Relaxed surfaces of NaSbTe2 (R-3m)

Miller indices refer to the conventional cell with roughly a = 4.4 Å, c = 22.1 Å. A slab's termination, or an adsorbate's site, needn't be the most stable one. Unless it was free, the lattice is the bulk crystal's, which may come from another functional.

A (10-14) slab (3 Na, 3 Sb and 6 Te atoms), relaxed in r2SCAN:
12
Lattice="4.4029 0 0 0 9.1223 0 0 0 21.3027" pbc="T T F"
Na 2.201 2.771 7.41
Te 0 5.165 7.519
Te 0 0.435 7.617
Sb 2.201 7.257 7.641
Te 2.201 7.277 10.488
Sb 0 0.311 10.651
Na 0 4.872 10.651
Te 2.201 2.467 10.815
Te 0 0.187 13.686
Sb 2.201 2.488 13.662
Te 0 4.579 13.783
Na 2.201 6.973 13.892

A (10-14) slab with O added as an adsorbate (6 Na, 1 O, 6 Sb and 12 Te atoms), relaxed in r2SCAN with the first 16 atoms held:
25
Lattice="8.8057 0 0 0 9.1223 0 0 0 21.3027" pbc="T T F"
Na 2.201 2.771 6.16
Na 6.604 2.771 6.16
Te 0 5.165 6.269
Te 4.403 5.165 6.269
Te 0 0.435 6.367
Te 4.403 0.435 6.367
Sb 2.201 7.257 6.391
Sb 6.604 7.257 6.391
Te 2.201 7.277 9.238
Te 6.604 7.277 9.238
Sb 0 0.311 9.401
Sb 4.403 0.311 9.401
Na 0 4.872 9.401
Na 4.403 4.872 9.401
Te 2.201 2.467 9.565
Te 6.604 2.467 9.565
Te 4.711 0.159 12.438
Sb 6.593 2.928 12.407
Te 8.225 0.173 12.472
Sb 2.462 2.117 12.462
Te 4.373 4.802 12.486
Te 0.177 4.524 12.57
O 1.425 0.358 12.693
Na 2.236 7.307 12.652
Na 6.721 6.65 12.981

A (10-14) slab with O added as an adsorbate (6 Na, 1 O, 6 Sb and 12 Te atoms), relaxed in r2SCAN with the first 16 atoms held:
25
Lattice="8.8057 0 0 0 9.1223 0 0 0 21.3027" pbc="T T F"
Na 2.201 2.771 6.16
Na 6.604 2.771 6.16
Te 0 5.165 6.269
Te 4.403 5.165 6.269
Te 0 0.435 6.367
Te 4.403 0.435 6.367
Sb 2.201 7.257 6.391
Sb 6.604 7.257 6.391
Te 2.201 7.277 9.238
Te 6.604 7.277 9.238
Sb 0 0.311 9.401
Sb 4.403 0.311 9.401
Na 0 4.872 9.401
Na 4.403 4.872 9.401
Te 2.201 2.467 9.565
Te 6.604 2.467 9.565
Sb 6.398 2.109 12.423
Sb 2.455 2.906 12.411
Te 4.179 5.083 12.448
Te 4.57 8.987 12.406
Te 0.015 0.574 12.632
Te 0.017 4.284 12.559
Na 6.736 6.722 13.013
Na 1.734 6.855 12.977
O 8.565 7.848 13.008

A (10-14) slab with O added as an adsorbate (6 Na, 1 O, 6 Sb and 12 Te atoms), relaxed in r2SCAN with the first 16 atoms held:
25
Lattice="8.8057 0 0 0 9.1223 0 0 0 21.3027" pbc="T T F"
Na 2.201 2.771 6.16
Na 6.604 2.771 6.16
Te 0 5.165 6.269
Te 4.403 5.165 6.269
Te 0 0.435 6.367
Te 4.403 0.435 6.367
Sb 2.201 7.257 6.391
Sb 6.604 7.257 6.391
Te 2.201 7.277 9.238
Te 6.604 7.277 9.238
Sb 0 0.311 9.401
Sb 4.403 0.311 9.401
Na 0 4.872 9.401
Na 4.403 4.872 9.401
Te 2.201 2.467 9.565
Te 6.604 2.467 9.565
Sb 6.814 2.604 12.431
Sb 2.626 2.672 12.441
Te 4.166 8.584 12.356
Te 8.683 0.355 12.513
O 4.272 1.485 12.535
Te 8.73 4.685 12.485
Te 4.277 4.986 12.529
Na 6.779 7.021 12.71
Na 1.794 6.947 13.238

A (10-14) slab with O added as an adsorbate (6 Na, 1 O, 6 Sb and 12 Te atoms), relaxed in r2SCAN with the first 16 atoms held:
25
Lattice="8.8057 0 0 0 9.1223 0 0 0 21.3027" pbc="T T F"
Na 2.201 2.771 6.16
Na 6.604 2.771 6.16
Te 0 5.165 6.269
Te 4.403 5.165 6.269
Te 0 0.435 6.367
Te 4.403 0.435 6.367
Sb 2.201 7.257 6.391
Sb 6.604 7.257 6.391
Te 2.201 7.277 9.238
Te 6.604 7.277 9.238
Sb 0 0.311 9.401
Sb 4.403 0.311 9.401
Na 0 4.872 9.401
Na 4.403 4.872 9.401
Te 2.201 2.467 9.565
Te 6.604 2.467 9.565
Sb 2.371 2.962 12.41
Te 4.406 8.511 12.365
Te 8.601 0.324 12.519
Sb 6.54 2.378 12.47
Te 0.189 4.69 12.534
Te 4.302 5.029 12.505
O 4.835 1.352 12.652
Na 6.917 6.881 12.706
Na 1.863 7.122 13.179

A (10-14) slab with O added as an adsorbate (6 Na, 1 O, 6 Sb and 12 Te atoms), relaxed in r2SCAN with the first 16 atoms held:
25
Lattice="8.8057 0 0 0 9.1223 0 0 0 21.3027" pbc="T T F"
Na 2.201 2.771 6.16
Na 6.604 2.771 6.16
Te 0 5.165 6.269
Te 4.403 5.165 6.269
Te 0 0.435 6.367
Te 4.403 0.435 6.367
Sb 2.201 7.257 6.391
Sb 6.604 7.257 6.391
Te 2.201 7.277 9.238
Te 6.604 7.277 9.238
Sb 0 0.311 9.401
Sb 4.403 0.311 9.401
Na 0 4.872 9.401
Na 4.403 4.872 9.401
Te 2.201 2.467 9.565
Te 6.604 2.467 9.565
O 3.384 4.642 11.813
Te 0.303 0.179 12.42
Te 4.513 0.165 12.439
Sb 6.703 2.136 12.413
Sb 2.21 2.935 12.362
Na 2.379 6.692 12.46
Te 8.77 4.612 12.577
Na 6.821 7.201 12.608
Te 5.017 4.603 13.021

A (10-14) slab (6 Na, 6 Sb and 12 Te atoms), relaxed in r2SCAN with the first 16 atoms held:
24
Lattice="8.8057 0 0 0 9.1223 0 0 0 21.3027" pbc="T T F"
Na 2.201 2.771 6.16
Na 6.604 2.771 6.16
Te 0 5.165 6.269
Te 4.403 5.165 6.269
Te 0 0.435 6.367
Te 4.403 0.435 6.367
Sb 2.201 7.257 6.391
Sb 6.604 7.257 6.391
Te 2.201 7.277 9.238
Te 6.604 7.277 9.238
Sb 0 0.311 9.401
Sb 4.403 0.311 9.401
Na 0 4.872 9.401
Na 4.403 4.872 9.401
Te 2.201 2.467 9.565
Te 6.604 2.467 9.565
Te 4.364 0.181 12.444
Te 8.78 0.186 12.434
Sb 2.38 2.459 12.409
Sb 6.78 2.517 12.411
Te 4.397 4.582 12.53
Te 8.793 4.598 12.526
Na 2.226 6.953 12.645
Na 6.644 6.975 12.636

A (10-14) slab with O2H added as an adsorbate (1 H, 6 Na, 2 O, 6 Sb and 12 Te atoms, net moment 0.5 μB), relaxed in r2SCAN with the first 16 atoms held:
27
Lattice="8.8057 0 0 0 9.1223 0 0 0 21.3027" pbc="T T F"
Na 2.201 2.771 6.16
Na 6.604 2.771 6.16
Te 0 5.165 6.269
Te 4.403 5.165 6.269
Te 0 0.435 6.367
Te 4.403 0.435 6.367
Sb 2.201 7.257 6.391
Sb 6.604 7.257 6.391
Te 2.201 7.277 9.238
Te 6.604 7.277 9.238
Sb 0 0.311 9.401
Sb 4.403 0.311 9.401
Na 0 4.872 9.401
Na 4.403 4.872 9.401
Te 2.201 2.467 9.565
Te 6.604 2.467 9.565
Sb 6.637 2.474 12.416
Te 0.013 0.204 12.501
Te 4.377 0.178 12.481
Sb 2.232 2.393 12.629
Te 0.025 4.495 12.602
Te 4.396 4.537 12.611
Na 2.205 6.946 12.682
Na 6.623 6.936 12.82
O 2.216 2.421 14.7
H 3.902 3.147 15.134
O 3.538 2.248 15.219

A (10-14) slab with O2H added as an adsorbate (1 H, 6 Na, 2 O, 6 Sb and 12 Te atoms, net moment 0.4 μB), relaxed in r2SCAN with the first 16 atoms held:
27
Lattice="8.8057 0 0 0 9.1223 0 0 0 21.3027" pbc="T T F"
Na 2.201 2.771 6.16
Na 6.604 2.771 6.16
Te 0 5.165 6.269
Te 4.403 5.165 6.269
Te 0 0.435 6.367
Te 4.403 0.435 6.367
Sb 2.201 7.257 6.391
Sb 6.604 7.257 6.391
Te 2.201 7.277 9.238
Te 6.604 7.277 9.238
Sb 0 0.311 9.401
Sb 4.403 0.311 9.401
Na 0 4.872 9.401
Na 4.403 4.872 9.401
Te 2.201 2.467 9.565
Te 6.604 2.467 9.565
Te 0.04 0.302 12.437
Sb 2.024 2.453 12.399
Sb 6.357 2.508 12.409
Te 4.425 0.158 12.45
Te 8.794 4.475 12.514
Te 4.437 4.668 12.546
Na 1.588 6.988 13.659
Na 6.459 7.086 13.691
O 8.437 7.163 14.777
H 8.171 5.29 15.01
O 7.731 6.078 15.386
